Relaxed point defects in Ti4GeSi3 (P21/m)

Each is one defect in a periodic cell, named by the atoms that it adds and removes. Nearby atoms may have rearranged, and its site needn't be the most stable one. Unless it was free, the lattice is the bulk crystal's, which may come from another functional.

Sb in place of one Si atom (Ge12SbSi35Ti48), relaxed in PBEsol:
96
Lattice="9.9822 0 0.001 0 10.912 0 9.9676 21.824 13.0205" pbc="T T T"
Si 3.213 4.572 0.244
Si 3.212 8.162 0.244
Si 3.214 0.911 0.295
Si 8.21 0.911 0.282
Si 8.211 4.553 0.281
Si 8.211 8.181 0.281
Ti 5.614 4.573 1.075
Ti 10.618 4.55 1.096
Ti 5.613 8.16 1.075
Ti 10.618 8.183 1.096
Ti 5.634 11.823 1.1
Ti 10.614 11.823 1.099
Ti 3.152 9.904 2.023
Ti 3.152 13.742 2.023
Ti 3.172 6.367 2.066
Ti 8.164 6.367 2.076
Ti 8.194 9.997 2.063
Ti 8.194 13.648 2.063
Ge 5.769 6.367 2.942
Ge 10.759 6.367 2.948
Ge 5.84 9.922 2.908
Ge 5.84 13.724 2.907
Ge 10.765 9.999 2.951
Ge 10.764 13.647 2.951
Si 4.222 8.169 3.566
Si 9.212 8.182 3.559
Sb 4.123 11.823 3.606
Si 9.192 11.823 3.553
Si 4.222 15.476 3.566
Si 9.212 15.464 3.559
Ti 6.845 11.823 4.437
Ti 6.847 8.164 4.458
Ti 11.832 8.176 4.457
Ti 11.671 11.823 4.542
Ti 6.847 15.482 4.458
Ti 11.832 15.47 4.457
Ti 9.333 10 5.374
Ti 9.333 13.646 5.374
Ti 4.343 17.279 5.391
Ti 9.331 17.279 5.376
Ti 4.354 9.907 5.457
Ti 4.354 13.739 5.456
Si 6.763 13.643 6.236
Si 11.729 17.279 6.245
Si 6.763 20.914 6.236
Si 11.741 13.663 6.266
Si 6.755 17.279 6.252
Si 11.741 20.895 6.266
Si 8.213 11.823 6.788
Si 13.194 11.823 6.802
Si 8.216 15.462 6.797
Si 13.185 15.487 6.829
Si 8.216 19.095 6.797
Si 13.186 19.071 6.829
Ti 15.613 15.46 7.65
Ti 15.613 19.098 7.65
Ti 15.613 22.735 7.645
Ti 10.614 15.469 7.662
Ti 10.615 19.089 7.662
Ti 10.619 22.735 7.655
Ti 8.127 17.279 8.587
Ti 13.109 17.279 8.609
Ti 8.128 20.917 8.579
Ti 13.116 20.916 8.59
Ti 8.128 24.552 8.579
Ti 13.116 24.553 8.59
Si 10.737 17.279 9.468
Si 15.738 17.279 9.462
Si 10.745 20.917 9.462
Si 15.741 20.919 9.46
Si 15.741 24.55 9.46
Si 10.745 24.552 9.462
Ge 9.2 19.101 10.074
Ge 14.199 19.103 10.074
Ge 9.203 22.735 10.073
Ge 14.196 22.735 10.075
Ge 9.2 26.368 10.074
Ge 14.199 26.366 10.074
Ti 11.795 19.097 10.923
Ti 16.789 19.101 10.931
Ti 11.8 22.735 10.934
Ti 16.789 22.735 10.937
Ti 11.795 26.372 10.923
Ti 16.789 26.369 10.931
Ti 9.34 20.916 11.916
Ti 14.333 20.919 11.919
Ti 9.34 24.553 11.916
Ti 14.333 24.551 11.92
Ti 9.335 28.191 11.907
Ti 14.34 28.191 11.9
Si 11.746 24.557 12.717
Si 16.741 24.557 12.727
Si 11.732 28.191 12.71
Si 16.748 28.191 12.711
Si 11.746 31.824 12.717
Si 16.741 31.825 12.727
